Relaxed structures from a DFT study of an N vacancy near the interface of SiO2 on Si3N4

They can include metastable forms and reference structures, such as a clean host or a free molecule. Learned potentials proposed many of the starting structures, and made any amorphous part.

A periodic cell (H11N80O75Si97, charge -1), relaxed in r2SCAN:
263
Lattice="11.3 0 0 0 11.3 0 0.0291 0.0511 25.4063" pbc="T T T"
O 6.255 10.165 0.072
N 1.797 6.455 0.343
Si 6.902 8.674 0.257
Si 3.253 9.68 0.329
O 10.591 10.598 0.313
O 8.945 5.92 0.44
N 10.711 7.863 0.386
Si 9.675 2.189 0.638
N 4.218 8.305 0.834
O 11.116 2.922 0.883
O 5.157 5.903 0.89
N 1.705 9.231 0.879
Si 1.189 2.007 1.062
Si 6.258 4.71 1.137
N 3.784 11.116 1.104
N 8.336 3.031 1.197
Si 5.521 10.892 1.285
Si 3.503 3.835 1.375
Si 9.974 6.681 1.459
N 6.286 1.014 1.627
O 2.576 2.541 1.705
N 9.295 0.842 1.8
N 5.102 3.502 1.779
N 6.714 8.05 1.847
Si 10.649 11.112 1.893
N 11.183 5.528 1.989
Si 1.512 6.132 1.969
Si 7.809 1.574 2.059
N 0.694 0.889 2.225
N 2.71 4.97 2.355
Si 5.094 8.367 2.372
Si 7.969 3.945 2.633
Si 1.332 9.176 2.581
Si 5.541 2.126 2.737
N 5.213 10.024 2.802
N 9.214 7.266 2.915
N 11.036 9.775 2.86
Si 3.778 10.992 2.902
H 10.302 9.097 3.039
N 1.477 7.532 3.086
Si 7.807 8.55 3.221
N 7.102 2.564 3.364
Si 10.939 4.634 3.435
H 3.7 6.839 3.518
N 2.4 10.173 3.528
N 4.326 1.245 3.656
N 0.843 3.441 3.74
N 9.414 3.911 3.661
N 4.455 7.481 3.708
Si 0.694 1.71 3.826
Si 2.351 4.253 3.869
H 9.704 1.901 4.094
N 10.443 1.306 4.44
Si 9.603 6.723 4.494
N 11.117 5.982 4.641
Si 1.299 6.914 4.732
N 6.881 7.768 4.747
N 2.389 5.677 4.752
N 1.95 1.157 4.9
N 3.433 3.54 4.993
Si 3.52 1.873 5.103
N 8.306 5.612 5.054
Si 1.88 10.727 5.091
H 7.367 2.457 5.17
Si 5.309 7.323 5.178
Si 8.918 4.08 5.387
N 0.312 10.43 5.668
Si 10.258 0.318 5.763
N 8.008 2.732 5.925
Si 7.775 6.933 5.932
N 9.331 7.744 5.896
Si 3.337 5.023 5.951
N 4.895 5.715 6.009
N 1.819 7.708 6.224
H 10.745 5.043 6.313
N 3.04 10.157 6.258
N 8.912 10.684 6.288
H 5.535 10.695 6.39
N 10.073 4.339 6.606
N 5.017 8.306 6.63
N 4.16 1.547 6.691
Si 3.316 8.536 6.824
Si 9.296 9.082 6.896
Si 4.27 11.138 6.963
N 10.718 0.877 7.299
N 2.297 5.189 7.378
Si 5.796 5.306 7.429
N 7.009 6.579 7.426
Si 0.347 10.669 7.373
Si 7.441 2.502 7.523
N 6.041 3.564 7.653
Si 1.803 6.8 7.744
N 7.7 9.172 7.783
Si 7.981 10.903 7.757
N 6.787 0.876 7.917
Si 6.319 8.155 7.873
N 10.76 9.32 7.965
Si 4.653 2.572 8.084
N 1.612 0.245 8.158
N 0.554 3.199 8.222
Si 10.21 3.826 8.19
Si 0.506 1.533 8.39
N 3.12 7.708 8.357
N 8.899 2.733 8.485
Si 1.937 4.08 8.616
N 4.206 10.862 8.7
N 3.237 3.094 8.887
N 4.89 5.566 8.851
N 0.557 6.965 8.953
Si 5.653 0.393 9.234
N 8.873 11.204 9.203
Si 0.233 8.627 9.302
Si 4.276 7.035 9.444
Si 2.585 10.992 9.433
N 5.597 8.167 9.491
Si 9.387 1.51 9.591
N 10.198 4.857 9.571
H 5.273 5.012 9.609
N 5.085 1.881 9.713
N 1.686 9.574 9.88
N 11.079 1.329 9.972
H 9.308 4.927 10.043
N 1.678 4.83 10.167
Si 0.216 5.744 10.197
N 6.454 10.678 10.315
Si 3.556 2.314 10.419
N 2.407 1.01 10.687
Si 8.041 11.215 10.683
N 10.891 8.712 10.897
Si 5.851 9.166 10.853
N 8.424 1.619 10.997
N 3.839 6.511 11.044
H 8.777 7.082 11.041
Si 2.9 5.038 11.349
Si 0.643 0.894 11.368
Si 1.159 9.24 11.471
N 3.661 3.5 11.717
N 11.141 6.267 11.838
Si 9.96 7.567 11.764
O 7.026 8.771 11.948
N 4.452 9.203 11.932
N 8.693 10.789 12.243
Si 3.747 7.661 12.321
N 0.93 10.705 12.287
N 2.016 8.035 12.413
Si 9.071 1.203 12.502
N 10.773 1.625 12.609
O 2.205 5.428 12.784
O 5.616 4.767 12.931
Si 1.127 6.631 12.933
Si 7.427 9.971 13.011
N 6.075 11.094 13.056
Si 4.528 3.569 13.25
N 9.615 8.194 13.323
Si 4.598 10.272 13.333
H 10.173 9.025 13.501
O 5.406 2.276 13.612
O 3.249 11.152 13.551
O 8.039 1.662 13.701
N 4.656 7.077 13.759
Si 1.682 10.769 13.809
Si 6.014 5.992 13.913
O 7.464 6.783 13.904
Si 6.502 1.174 13.978
Si 0.114 1.913 14.141
O 1.211 3.092 14.185
O 0.82 6.893 14.521
Si 8.422 7.976 14.527
O 0.899 0.585 14.644
O 3.608 3.785 14.621
O 1.499 9.445 14.692
N 7.573 9.473 14.663
N 4.847 9.574 14.921
O 10.274 2.23 15.223
O 6.205 5.189 15.324
Si 4.518 7.942 15.251
Si 2.26 3.308 15.416
O 6.386 0.559 15.496
Si 1.522 8.032 15.459
Si 6.29 10.215 15.651
O 3.045 7.642 15.829
O 9.138 7.792 15.966
O 2.455 1.886 16.233
O 5.631 7.424 16.343
O 1.528 4.365 16.464
Si 6.342 5.997 16.715
Si 10.265 2.011 16.818
O 10.511 5.8 16.834
O 0.827 8.243 16.896
O 8.78 1.54 17.175
Si 9.321 6.814 17.238
O 0.119 0.987 17.273
O 7.837 6.134 17.336
O 6.193 9.976 17.265
Si 1.726 0.909 17.364
Si 0.22 4.678 17.42
O 1.998 10.584 17.474
O 10.587 3.379 17.584
O 5.492 5.148 17.755
Si 1.247 9.264 18.102
O 4.727 2.799 18.36
Si 8.008 1.802 18.562
O 7.316 3.27 18.579
Si 5.875 10.78 18.646
O 6.865 0.722 18.739
O 2.303 1.585 18.724
Si 5.837 3.924 18.736
O 9.698 7.53 18.658
O 11.125 9.728 18.733
O 4.413 0.166 18.769
O 0.613 5.124 18.909
Si 3.869 1.655 19.126
O 2.128 8.412 19.196
Si 10.019 8.863 19.551
O 9.087 1.524 19.723
O 8.599 9.589 19.787
O 6.079 9.855 19.966
O 5.779 4.627 20.183
O 3.882 6.57 20.205
Si 0.779 4.981 20.513
Si 2.551 7.479 20.483
O 3.977 2.13 20.663
O 1.889 3.819 20.709
O 1.361 6.449 20.936
Si 7.421 9.849 20.89
O 10.664 8.755 21.046
Si 4.884 5.625 21.093
Si 9.027 1.007 21.259
O 10.705 4.553 21.313
Si 3.177 3.253 21.51
O 7.729 11.335 21.518
O 10.311 0.079 21.582
O 2.936 8.454 21.726
O 4.031 4.555 21.969
O 5.842 6.547 21.984
O 7.324 8.71 22.035
O 9.017 2.421 22.056
Si 10.901 9.973 22.131
O 1.182 10.263 22.363
Si 10.101 3.56 22.498
O 2.711 2.447 22.802
Si 6.863 7.397 22.909
O 0.046 2.674 23.002
Si 2.236 9.194 22.978
O 8.143 6.466 23.285
O 10.175 9.493 23.48
Si 1.469 2.922 23.694
O 9.41 4.341 23.74
O 1.524 4.602 23.743
O 1.309 8.129 23.78
O 3.764 6.501 24.063
O 3.267 9.799 24.078
N 6.174 7.767 24.425
Si 8.365 5.358 24.472
Si 2.587 5.493 24.611
H 9.614 1.736 24.676
O 1.585 1.862 24.913
O 6.948 4.725 24.996
Si 9.996 9.301 25.077
O 3.403 4.236 25.228
Si 4.8 7.108 25.196
O 8.458 9.001 25.313
Si 1.077 7.972 25.375

A periodic cell (H11N80O75Si97, charge -1), relaxed in r2SCAN:
263
Lattice="11.3 0 0 0 11.3 0 0.0291 0.0511 25.4063" pbc="T T T"
N 1.775 6.468 0.318
Si 6.884 8.494 0.302
Si 3.276 9.673 0.339
O 6.376 10.042 0.254
O 8.888 5.898 0.429
N 10.712 7.848 0.417
O 10.386 10.579 0.377
Si 9.618 2.292 0.701
O 4.983 5.752 0.667
N 4.21 8.27 0.841
O 11.092 2.962 0.9
Si 6.114 4.554 0.872
N 1.692 9.269 0.864
Si 1.106 1.979 1.03
N 3.871 11.078 1.123
N 8.322 3.189 1.244
Si 3.389 3.778 1.261
Si 9.992 6.614 1.424
Si 5.617 10.854 1.389
N 4.961 3.317 1.502
O 2.477 2.506 1.677
N 6.365 0.979 1.765
N 9.245 0.961 1.895
Si 1.515 6.119 1.942
N 6.65 7.769 1.87
Si 10.548 11.146 1.929
N 11.197 5.502 1.974
N 0.643 0.862 2.21
Si 7.794 1.797 2.158
N 2.707 4.941 2.307
Si 5.074 8.312 2.403
Si 7.68 4.314 2.539
Si 1.293 9.192 2.563
Si 5.461 2.152 2.672
N 9.216 7.155 2.942
N 10.969 9.766 2.86
N 5.239 9.955 2.864
Si 3.795 10.952 2.911
H 10.271 9.032 2.963
Si 7.479 6.761 3.069
N 1.486 7.536 3.05
N 6.923 2.833 3.328
Si 10.922 4.59 3.416
H 3.666 6.778 3.514
N 2.384 10.161 3.513
N 4.302 1.222 3.637
N 9.416 3.889 3.639
N 0.858 3.425 3.734
N 4.423 7.413 3.721
Si 0.699 1.698 3.814
Si 2.366 4.233 3.829
H 9.735 1.907 4.079
N 10.455 1.296 4.447
N 11.2 5.982 4.643
Si 9.71 6.723 4.579
N 2.446 5.663 4.712
Si 1.36 6.907 4.698
N 6.853 7.385 4.656
N 1.945 1.136 4.9
N 3.432 3.509 4.969
Si 3.517 1.845 5.088
Si 1.883 10.711 5.085
H 7.286 2.549 5.162
N 8.506 5.579 5.195
Si 5.268 7.189 5.191
Si 9.007 3.978 5.325
N 0.317 10.411 5.67
Si 10.274 0.322 5.774
N 7.991 2.71 5.894
Si 3.321 4.97 5.943
N 9.305 7.794 5.888
N 4.878 5.649 6.048
Si 7.826 6.851 5.982
H 10.943 4.762 6.217
N 1.865 7.693 6.195
N 3.065 10.141 6.238
N 8.914 10.693 6.284
H 5.545 10.672 6.409
N 10.217 4.118 6.52
N 5.065 8.269 6.579
N 4.164 1.533 6.685
Si 3.353 8.519 6.791
Si 9.303 9.101 6.912
Si 4.276 11.13 6.963
N 10.739 0.858 7.311
N 2.281 5.164 7.36
Si 0.363 10.651 7.37
Si 7.456 2.486 7.502
Si 5.799 5.268 7.459
N 7.014 6.551 7.451
N 6.057 3.54 7.664
Si 1.824 6.79 7.72
Si 7.972 10.903 7.749
N 7.696 9.168 7.769
N 6.784 0.868 7.914
Si 6.33 8.137 7.87
N 10.767 9.312 7.969
Si 4.669 2.548 8.085
N 1.633 0.212 8.156
Si 10.252 3.774 8.15
N 0.592 3.157 8.267
N 3.155 7.687 8.326
Si 0.531 1.498 8.408
N 8.913 2.711 8.466
Si 1.957 4.064 8.62
N 4.217 10.843 8.698
N 3.264 3.091 8.888
N 4.897 5.541 8.874
N 0.586 6.964 8.937
Si 5.66 0.376 9.235
N 8.871 11.186 9.191
Si 0.251 8.616 9.301
Si 4.284 7.02 9.444
Si 2.6 10.971 9.439
N 10.217 4.854 9.502
N 5.604 8.154 9.482
Si 9.394 1.49 9.579
H 5.269 4.991 9.64
N 5.093 1.86 9.719
H 9.306 4.976 9.922
N 1.704 9.551 9.883
N 11.08 1.286 9.974
N 1.69 4.827 10.16
Si 0.225 5.734 10.169
N 6.462 10.659 10.31
Si 3.565 2.302 10.42
N 2.412 0.998 10.682
Si 8.048 11.199 10.676
N 10.899 8.7 10.891
Si 5.854 9.152 10.85
N 8.432 1.602 10.985
N 3.84 6.505 11.043
H 8.78 7.076 11.025
Si 2.904 5.029 11.348
Si 0.645 0.876 11.372
Si 1.165 9.225 11.473
N 3.665 3.49 11.715
N 11.143 6.252 11.816
Si 9.964 7.554 11.754
O 7.026 8.755 11.945
N 4.452 9.193 11.925
N 8.695 10.774 12.237
Si 3.747 7.652 12.321
N 0.935 10.69 12.287
N 2.017 8.02 12.413
Si 9.074 1.189 12.494
N 10.775 1.611 12.606
O 2.204 5.415 12.78
O 5.618 4.757 12.929
Si 1.124 6.615 12.925
Si 7.426 9.958 13.006
N 6.076 11.083 13.047
Si 4.531 3.559 13.25
N 9.617 8.176 13.316
Si 4.598 10.262 13.327
H 10.176 9.006 13.494
O 3.249 11.143 13.548
O 5.409 2.265 13.608
O 8.041 1.649 13.691
N 4.655 7.066 13.756
Si 1.683 10.759 13.811
Si 6.015 5.983 13.911
O 7.464 6.773 13.898
Si 6.504 1.162 13.972
Si 0.114 1.904 14.138
O 1.217 3.078 14.172
O 0.812 6.881 14.512
Si 8.423 7.964 14.523
O 0.896 0.573 14.643
O 3.61 3.773 14.618
O 1.497 9.433 14.687
N 7.572 9.461 14.656
N 4.844 9.561 14.913
O 10.276 2.233 15.219
Si 4.511 7.93 15.248
O 6.208 5.181 15.322
Si 2.257 3.302 15.409
O 6.387 0.545 15.488
Si 1.513 8.02 15.454
Si 6.287 10.202 15.644
O 3.037 7.63 15.822
O 9.131 7.786 15.965
O 2.442 1.883 16.235
O 5.623 7.413 16.34
O 1.522 4.369 16.443
Si 6.337 5.988 16.716
Si 10.26 2.015 16.815
O 10.499 5.797 16.83
O 0.814 8.238 16.888
O 8.77 1.556 17.165
Si 9.313 6.813 17.244
O 0.103 0.978 17.268
O 7.828 6.132 17.341
O 6.176 9.964 17.256
Si 1.711 0.903 17.363
Si 0.221 4.682 17.408
O 1.981 10.577 17.467
O 10.596 3.378 17.582
O 5.481 5.134 17.745
Si 1.231 9.257 18.098
O 4.707 2.792 18.366
Si 7.996 1.795 18.555
O 7.3 3.261 18.586
Si 5.857 10.774 18.634
O 6.853 0.712 18.712
O 2.284 1.575 18.725
Si 5.82 3.915 18.736
O 9.688 7.529 18.665
O 11.112 9.719 18.739
O 4.397 0.162 18.763
O 0.63 5.141 18.886
Si 3.849 1.647 19.132
O 2.115 8.407 19.186
Si 10.005 8.863 19.565
O 9.075 1.5 19.712
O 8.582 9.585 19.795
O 6.059 9.849 19.952
O 5.755 4.624 20.177
O 3.862 6.577 20.213
Si 0.769 4.985 20.493
Si 2.529 7.485 20.484
O 3.949 2.117 20.672
O 1.879 3.822 20.689
O 1.339 6.454 20.932
Si 7.393 9.853 20.886
Si 4.864 5.622 21.09
O 10.645 8.768 21.066
Si 8.991 1.011 21.258
O 10.679 4.548 21.255
O 7.686 0.045 21.505
Si 3.154 3.253 21.509
O 10.263 0.08 21.617
O 2.897 8.479 21.716
O 8.966 2.442 22.025
O 4.014 4.55 21.965
O 5.837 6.541 21.965
O 7.284 8.727 22.04
Si 10.867 9.981 22.164
Si 10.076 3.565 22.45
O 1.148 10.285 22.396
O 2.672 2.47 22.808
O 11.305 2.649 22.936
Si 6.842 7.397 22.899
Si 2.213 9.209 22.983
O 8.152 6.512 23.271
O 10.142 9.491 23.515
Si 1.403 2.936 23.668
O 9.431 4.375 23.695
O 1.389 4.637 23.65
O 1.271 8.15 23.778
O 3.641 6.525 23.966
O 3.268 9.783 24.084
Si 8.336 5.344 24.411
N 6.107 7.729 24.405
Si 2.47 5.508 24.526
H 9.55 1.795 24.751
O 6.893 4.666 24.751
O 1.474 1.844 24.872
O 3.188 4.185 25.126
Si 4.698 7.075 25.123
Si 9.929 9.249 25.101
O 8.434 8.762 25.305
Si 1.068 7.996 25.376

A periodic cell (H11N80O75Si97, net moment 1 μB), relaxed in r2SCAN:
263
Lattice="11.3 0 0 0 11.3 0 0.0291 0.0511 25.4063" pbc="T T T"
O 6.361 10.074 0.23
N 1.788 6.467 0.323
Si 6.891 8.537 0.281
Si 3.26 9.683 0.324
O 10.422 10.599 0.35
O 8.903 5.899 0.412
N 10.719 7.855 0.409
Si 9.605 2.305 0.676
O 5.071 5.8 0.716
N 4.209 8.286 0.834
O 11.075 2.969 0.9
Si 6.153 4.574 0.882
N 1.688 9.264 0.863
Si 1.118 2.01 1.035
N 3.843 11.092 1.113
N 8.279 3.183 1.254
Si 3.426 3.808 1.292
Si 9.998 6.62 1.4
Si 5.579 10.867 1.362
N 5.024 3.402 1.603
N 6.327 0.996 1.732
O 2.509 2.527 1.671
N 9.249 0.963 1.857
Si 1.518 6.132 1.945
N 6.641 7.821 1.86
Si 10.572 11.157 1.902
N 11.195 5.51 1.97
Si 7.779 1.735 2.133
N 0.648 0.886 2.207
N 2.71 4.957 2.321
Si 5.049 8.338 2.398
Si 1.291 9.195 2.56
Si 5.479 2.15 2.716
Si 7.859 4.18 2.683
N 10.966 9.781 2.844
N 5.227 9.979 2.849
N 9.181 7.118 2.92
Si 3.779 10.969 2.905
Si 7.444 6.844 3.043
H 10.26 9.059 2.952
N 1.471 7.542 3.058
N 6.979 2.755 3.366
Si 10.936 4.612 3.416
H 3.647 6.799 3.497
N 2.375 10.171 3.508
N 4.299 1.234 3.643
N 9.414 3.898 3.647
N 0.846 3.432 3.729
N 4.409 7.425 3.71
Si 0.689 1.7 3.819
Si 2.359 4.238 3.838
H 9.701 1.858 4.065
N 10.444 1.291 4.446
N 11.176 5.985 4.631
Si 9.683 6.718 4.57
N 6.831 7.375 4.632
N 2.424 5.665 4.721
Si 1.347 6.915 4.709
N 1.936 1.139 4.896
N 3.421 3.513 4.973
Si 3.506 1.85 5.103
Si 1.877 10.711 5.089
H 7.315 2.516 5.189
N 8.46 5.563 5.156
Si 5.242 7.189 5.189
Si 9.006 3.985 5.377
N 0.311 10.404 5.664
Si 10.268 0.311 5.777
N 8.013 2.701 5.919
N 9.281 7.779 5.875
Si 3.304 4.973 5.953
N 4.867 5.646 6.037
Si 7.803 6.842 5.971
N 1.849 7.696 6.201
N 3.063 10.14 6.23
H 10.92 4.832 6.264
N 8.907 10.681 6.277
H 5.541 10.672 6.402
N 10.202 4.176 6.557
N 5.057 8.268 6.569
N 4.16 1.531 6.683
Si 3.344 8.52 6.796
Si 9.295 9.09 6.911
Si 4.273 11.127 6.963
N 10.735 0.853 7.306
N 2.27 5.162 7.364
N 7.001 6.545 7.435
Si 0.356 10.641 7.371
Si 7.456 2.479 7.527
Si 5.787 5.26 7.456
N 6.054 3.535 7.657
Si 1.815 6.788 7.731
N 7.69 9.158 7.758
Si 7.969 10.896 7.751
N 6.782 0.863 7.912
Si 6.321 8.133 7.873
N 10.759 9.296 7.959
N 1.629 0.204 8.148
Si 4.665 2.544 8.09
Si 10.25 3.775 8.183
N 0.586 3.151 8.261
N 3.152 7.684 8.323
Si 0.528 1.49 8.409
N 8.916 2.706 8.478
Si 1.95 4.059 8.628
N 4.212 10.837 8.693
N 3.259 3.087 8.886
N 4.889 5.537 8.867
N 0.575 6.956 8.938
Si 5.655 0.367 9.237
N 8.869 11.175 9.189
Si 0.239 8.609 9.304
Si 4.279 7.015 9.449
Si 2.592 10.964 9.438
N 10.211 4.853 9.526
N 5.6 8.147 9.478
Si 9.394 1.476 9.588
H 5.256 4.982 9.633
N 5.09 1.854 9.714
N 1.694 9.545 9.877
N 11.08 1.275 9.972
H 9.321 4.906 10.001
N 1.689 4.824 10.162
Si 0.224 5.732 10.185
N 6.461 10.648 10.302
Si 3.562 2.297 10.423
N 2.408 0.992 10.674
Si 8.046 11.186 10.679
N 10.893 8.693 10.891
Si 5.852 9.144 10.854
N 8.428 1.59 10.986
N 3.839 6.499 11.042
H 8.778 7.064 11.03
Si 0.641 0.868 11.377
Si 2.904 5.023 11.354
Si 1.162 9.218 11.473
N 3.665 3.484 11.713
N 11.142 6.248 11.824
Si 9.958 7.548 11.761
O 7.027 8.747 11.94
N 4.449 9.188 11.921
N 8.696 10.763 12.236
Si 3.747 7.646 12.324
N 0.937 10.683 12.284
N 2.015 8.013 12.408
Si 9.073 1.179 12.497
N 10.775 1.605 12.602
O 2.204 5.41 12.782
O 5.616 4.754 12.926
Si 1.124 6.611 12.932
Si 7.426 9.948 13.008
N 6.077 11.076 13.041
Si 4.535 3.553 13.25
N 9.614 8.172 13.319
Si 4.598 10.259 13.325
H 10.179 8.996 13.504
O 3.249 11.143 13.539
O 5.412 2.258 13.597
O 8.043 1.639 13.692
N 4.652 7.062 13.755
Si 1.686 10.755 13.811
Si 6.013 5.977 13.912
O 7.462 6.767 13.899
Si 6.504 1.155 13.969
Si 0.116 1.9 14.136
O 1.223 3.069 14.162
O 0.814 6.879 14.516
Si 8.42 7.958 14.527
O 0.893 0.566 14.64
O 3.614 3.767 14.615
O 1.508 9.427 14.684
N 7.569 9.455 14.656
N 4.841 9.558 14.909
O 10.279 2.235 15.215
Si 4.511 7.927 15.248
O 6.201 5.175 15.323
Si 2.259 3.296 15.404
O 6.384 0.54 15.484
Si 1.518 8.017 15.458
Si 6.284 10.197 15.642
O 3.04 7.623 15.828
O 9.131 7.785 15.967
O 2.444 1.878 16.23
O 5.629 7.414 16.335
O 1.522 4.363 16.434
Si 6.337 5.986 16.714
Si 10.26 2.014 16.811
O 10.504 5.797 16.83
O 0.814 8.239 16.888
O 8.77 1.554 17.159
Si 9.313 6.807 17.241
O 0.103 0.977 17.266
O 7.83 6.124 17.337
O 6.174 9.961 17.254
Si 1.71 0.904 17.361
Si 0.223 4.677 17.4
O 1.984 10.579 17.468
O 10.595 3.377 17.581
O 5.481 5.143 17.752
Si 1.232 9.261 18.094
O 4.706 2.796 18.363
Si 7.995 1.796 18.546
O 7.3 3.262 18.581
Si 5.854 10.776 18.626
O 6.855 0.71 18.714
O 2.283 1.58 18.723
Si 5.822 3.916 18.732
O 9.685 7.525 18.664
O 11.114 9.72 18.739
O 4.396 0.164 18.757
O 0.642 5.134 18.879
Si 3.849 1.649 19.124
O 2.117 8.41 19.186
Si 10.003 8.861 19.553
O 9.075 1.507 19.707
O 8.584 9.591 19.789
O 6.054 9.851 19.948
O 5.76 4.618 20.18
O 3.867 6.575 20.209
Si 0.776 4.985 20.481
Si 2.534 7.484 20.473
O 3.953 2.116 20.667
O 1.876 3.819 20.704
O 1.346 6.452 20.93
Si 7.392 9.861 20.87
Si 4.865 5.619 21.083
O 10.639 8.764 21.059
Si 8.99 1.012 21.246
O 10.685 4.552 21.253
O 7.686 0.048 21.503
Si 3.162 3.25 21.504
O 10.262 0.084 21.617
O 2.905 8.473 21.714
O 8.97 2.44 22.026
O 4.015 4.552 21.969
O 5.832 6.536 21.974
O 7.285 8.735 22.032
Si 10.864 9.979 22.146
Si 10.083 3.563 22.431
O 1.144 10.281 22.392
O 2.687 2.465 22.81
O 11.309 2.654 22.941
Si 6.841 7.409 22.878
Si 2.213 9.207 22.967
O 8.15 6.518 23.26
O 10.14 9.483 23.503
Si 1.413 2.929 23.657
O 9.437 4.375 23.686
O 1.425 4.62 23.695
O 1.283 8.141 23.773
O 3.68 6.522 23.993
O 3.261 9.789 24.076
Si 8.362 5.362 24.389
N 6.129 7.746 24.402
Si 2.509 5.503 24.543
H 9.504 1.84 24.72
O 6.93 4.671 24.797
O 1.485 1.865 24.884
Si 4.729 7.095 25.131
Si 9.948 9.265 25.088
O 3.287 4.217 25.153
O 8.45 8.806 25.346
Si 1.077 7.99 25.365
